Relaxed crystal structures

Ni8GaSn8O3(BO3)15 (R3), relaxed in r2SCAN+U:
{"group": "R3", "cell": {"a": 9.462, "c": 29.594}, "sites": [["Ni", "3a", 0, 0, 0], ["Ni", "3a", 0, 0, 0.4979], ["Ni", "9b", 0.0005, 0.4997, 0.4983], ["Ni", "9b", 0.1705, 0.8207, 0.3334], ["Ga", "3a", 0, 0, 0.3502], ["Sn", "3a", 0, 0, 0.2457], ["Sn", "3a", 0, 0, 0.7501], ["Sn", "9b", 0.1631, 0.8291, 0.0821], ["Sn", "9b", 0.1661, 0.3347, 0.582], ["B", "3a", 0, 0, 0.1234], ["B", "3a", 0, 0, 0.6225], ["B", "3a", 0, 0, 0.8744], ["B", "9b", 0.001, 0.4999, 0.1238], ["B", "9b", 0.1618, 0.3349, 0.7083], ["B", "9b", 0.1647, 0.8287, 0.9582], ["B", "9b", 0.1661, 0.8313, 0.2077], ["O", "9b", 0.0022, 0.1464, 0.6228], ["O", "9b", 0.0019, 0.3568, 0.8755], ["O", "9b", 0.0024, 0.6493, 0.623], ["O", "9b", 0.0036, 0.1475, 0.1238], ["O", "9b", 0.0061, 0.8273, 0.3732], ["O", "9b", 0.0169, 0.3349, 0.708], ["O", "9b", 0.0194, 0.1876, 0.4569], ["O", "9b", 0.02, 0.8315, 0.2076], ["O", "9b", 0.0218, 0.6882, 0.4579], ["O", "9b", 0.0236, 0.1938, 0.957], ["O", "9b", 0.03, 0.8433, 0.7082], ["O", "9b", 0.1459, 0.1449, 0.8746], ["O", "9b", 0.1654, 0.686, 0.2077], ["O", "9b", 0.1668, 0.4789, 0.4573], ["O", "9b", 0.1731, 0.6932, 0.7085], ["O", "9b", 0.1779, 0.0241, 0.2934]]}

Ni8Sn7Si(BO3)16 (R-3), relaxed in r2SCAN+U:
{"group": "R-3", "cell": {"a": 9.358, "c": 29.446}, "sites": [["Ni", "6c", 0, 0, 0.2491], ["Ni", "18f", 0.0033, 0.5016, 0.2489], ["Sn", "3a", 0, 0, 0], ["Sn", "9d", 0.5, 0, 0.5], ["Sn", "9e", 0.5, 0, 0], ["Si", "3b", 0, 0, 0.5], ["B", "6c", 0, 0, 0.125], ["B", "6c", 0, 0, 0.3759], ["B", "18f", 0.0003, 0.4997, 0.6249], ["B", "18f", 0.0113, 0.5031, 0.1277], ["O", "18f", 0.0003, 0.3526, 0.6251], ["O", "18f", 0.0002, 0.6488, 0.8749], ["O", "18f", 0.0008, 0.8536, 0.1256], ["O", "18f", 0.0022, 0.1478, 0.3757], ["O", "18f", 0.0199, 0.8333, 0.9584], ["O", "18f", 0.0209, 0.1863, 0.7079], ["O", "18f", 0.0218, 0.852, 0.4643], ["O", "18f", 0.0254, 0.1986, 0.2077]]}

MgNi7Sn8(BO3)16 (R-3), relaxed in r2SCAN+U:
{"group": "R-3", "cell": {"a": 9.416, "c": 29.647}, "sites": [["Mg", "3a", 0, 0, 0], ["Ni", "3b", 0, 0, 0.5], ["Ni", "9d", 0.5, 0, 0.5], ["Ni", "9e", 0.5, 0, 0], ["Sn", "6c", 0, 0, 0.2499], ["Sn", "18f", 0.0002, 0.5002, 0.2499], ["B", "6c", 0, 0, 0.1248], ["B", "6c", 0, 0, 0.3753], ["B", "18f", 0.0003, 0.4997, 0.3756], ["B", "18f", 0.0001, 0.4999, 0.8752], ["O", "18f", 0.0008, 0.3544, 0.1246], ["O", "18f", 0.0009, 0.3546, 0.6244], ["O", "18f", 0.001, 0.8544, 0.1247], ["O", "18f", 0.0009, 0.8543, 0.6245], ["O", "18f", 0.0203, 0.8325, 0.9576], ["O", "18f", 0.0201, 0.8326, 0.4579], ["O", "18f", 0.0206, 0.1864, 0.7088], ["O", "18f", 0.0208, 0.1868, 0.2088]]}

BaTiSi3O9 (P-6c2), no spin, relaxed in r2SCAN+U:
{"group": "P-6c2", "cell": {"a": 6.656, "c": 9.799}, "sites": [["Ba", "2e", "2/3", "1/3", 0], ["Ti", "2c", "1/3", "2/3", 0], ["Si", "6k", 0.0702, 0.2889, 0.25], ["O", "6k", 0.2542, 0.1932, 0.25], ["O", "12l", 0.0874, 0.4299, 0.1131]]}

BaVSi3O9 (Cc), relaxed in r2SCAN+U:
{"group": "Cc", "cell": {"a": 11.457, "b": 6.643, "c": 9.738, "beta": 90.85}, "sites": [["Ba", "4a", 0, 0.003, 0], ["V", "4a", 0.1646, 0.4955, 0.5002], ["Si", "4a", 0.2222, 0.1802, 0.2511], ["Si", "4a", 0.2943, 0.2556, 0.752], ["Si", "4a", 0.4768, 0.0688, 0.2475], ["O", "4a", 0.045, 0.3706, 0.611], ["O", "4a", 0.0515, 0.3832, 0.8861], ["O", "4a", 0.1602, 0.2545, 0.3892], ["O", "4a", 0.1604, 0.2602, 0.1131], ["O", "4a", 0.2028, 0.0667, 0.7498], ["O", "4a", 0.2824, 0.3888, 0.613], ["O", "4a", 0.2892, 0.3885, 0.8883], ["O", "4a", 0.3637, 0.2206, 0.2551], ["O", "4a", 0.4275, 0.1624, 0.7457]]}

Ni8TiSn7(BO3)16 (R-3), relaxed in r2SCAN+U:
{"group": "R-3", "cell": {"a": 9.397, "c": 29.531}, "sites": [["Ni", "6c", 0, 0, 0.2503], ["Ni", "18f", 0.0015, 0.5005, 0.7495], ["Ti", "3a", 0, 0, 0], ["Sn", "3b", 0, 0, 0.5], ["Sn", "9d", 0.5, 0, 0.5], ["Sn", "9e", 0.5, 0, 0], ["B", "6c", 0, 0, 0.1247], ["B", "6c", 0, 0, 0.3748], ["B", "18f", 0.0001, 0.5, 0.1252], ["B", "18f", 0.0032, 0.5008, 0.6259], ["O", "18f", 0.0001, 0.1464, 0.3745], ["O", "18f", 0.0014, 0.147, 0.8751], ["O", "18f", 0.0005, 0.6468, 0.8747], ["O", "18f", 0.0012, 0.6476, 0.3749], ["O", "18f", 0.0205, 0.1871, 0.2078], ["O", "18f", 0.0205, 0.8337, 0.4586], ["O", "18f", 0.0216, 0.1907, 0.7077], ["O", "18f", 0.0219, 0.8409, 0.9605]]}

Ni8InSn8O3(BO3)15 (R3), relaxed in r2SCAN+U:
{"group": "R3", "cell": {"a": 9.492, "c": 29.748}, "sites": [["Ni", "3a", 0, 0, 0], ["Ni", "3a", 0, 0, 0.4973], ["Ni", "9b", 0.0021, 0.5006, 0.4981], ["Ni", "9b", 0.1711, 0.8138, 0.3341], ["In", "3a", 0, 0, 0.3463], ["Sn", "3a", 0, 0, 0.2431], ["Sn", "3a", 0, 0, 0.7504], ["Sn", "9b", 0.0024, 0.5066, 0.7493], ["Sn", "9b", 0.1651, 0.3344, 0.5816], ["B", "3a", 0, 0, 0.1236], ["B", "3a", 0, 0, 0.6219], ["B", "3a", 0, 0, 0.8744], ["B", "9b", 0.0016, 0.5, 0.1237], ["B", "9b", 0.159, 0.3361, 0.7083], ["B", "9b", 0.1627, 0.8287, 0.9568], ["B", "9b", 0.1666, 0.8305, 0.2072], ["O", "9b", 0.0011, 0.3569, 0.8749], ["O", "9b", 0.002, 0.1459, 0.6224], ["O", "9b", 0.0029, 0.1467, 0.1239], ["O", "9b", 0.0042, 0.6511, 0.6226], ["O", "9b", 0.0106, 0.8167, 0.3752], ["O", "9b", 0.0147, 0.3367, 0.7076], ["O", "9b", 0.0187, 0.1878, 0.4569], ["O", "9b", 0.0205, 0.8305, 0.2066], ["O", "9b", 0.0224, 0.6886, 0.4587], ["O", "9b", 0.0237, 0.193, 0.9562], ["O", "9b", 0.0357, 0.8489, 0.7081], ["O", "9b", 0.1459, 0.1442, 0.8744], ["O", "9b", 0.1659, 0.6857, 0.2077], ["O", "9b", 0.1666, 0.4783, 0.4569], ["O", "9b", 0.1772, 0.6966, 0.7089], ["O", "9b", 0.179, 0.4861, 0.9572]]}

Ni8Sn7Ge(BO3)16 (R-3), relaxed in r2SCAN+U:
{"group": "R-3", "cell": {"a": 9.38, "c": 29.496}, "sites": [["Ni", "6c", 0, 0, 0.2495], ["Ni", "18f", 0.0022, 0.5012, 0.2493], ["Sn", "3a", 0, 0, 0], ["Sn", "9d", 0.5, 0, 0.5], ["Sn", "9e", 0.5, 0, 0], ["Ge", "3b", 0, 0, 0.5], ["B", "6c", 0, 0, 0.1251], ["B", "6c", 0, 0, 0.3755], ["B", "18f", 0.0002, 0.4998, 0.625], ["B", "18f", 0.0068, 0.5017, 0.1269], ["O", "18f", 0.0002, 0.6472, 0.3749], ["O", "18f", 0.0002, 0.8536, 0.1255], ["O", "18f", 0.0005, 0.648, 0.8748], ["O", "18f", 0.0017, 0.1474, 0.3753], ["O", "18f", 0.0203, 0.8336, 0.9586], ["O", "18f", 0.0207, 0.1868, 0.7079], ["O", "18f", 0.0207, 0.844, 0.4622], ["O", "18f", 0.0234, 0.1942, 0.2077]]}

BeNi7Sn8(BO3)16 (R-3), relaxed in r2SCAN+U:
{"group": "R-3", "cell": {"a": 9.378, "c": 29.472}, "sites": [["Be", "3a", 0, 0, 0], ["Ni", "3b", 0, 0, 0.5], ["Ni", "9d", 0.5, 0, 0.5], ["Ni", "9e", 0.5, 0, 0], ["Sn", "6c", 0, 0, 0.2507], ["Sn", "18f", 0.0024, 0.5002, 0.7492], ["B", "6c", 0, 0, 0.1245], ["B", "6c", 0, 0, 0.3752], ["B", "18f", 0.0005, 0.5004, 0.1244], ["B", "18f", 0.0048, 0.5015, 0.6262], ["O", "18f", 0.0004, 0.3531, 0.6247], ["O", "18f", 0.0006, 0.1467, 0.8759], ["O", "18f", 0.0008, 0.3536, 0.1241], ["O", "18f", 0.0007, 0.8538, 0.6249], ["O", "18f", 0.0191, 0.8318, 0.4575], ["O", "18f", 0.0197, 0.8404, 0.9608], ["O", "18f", 0.021, 0.1863, 0.2089], ["O", "18f", 0.0226, 0.1912, 0.7085]]}
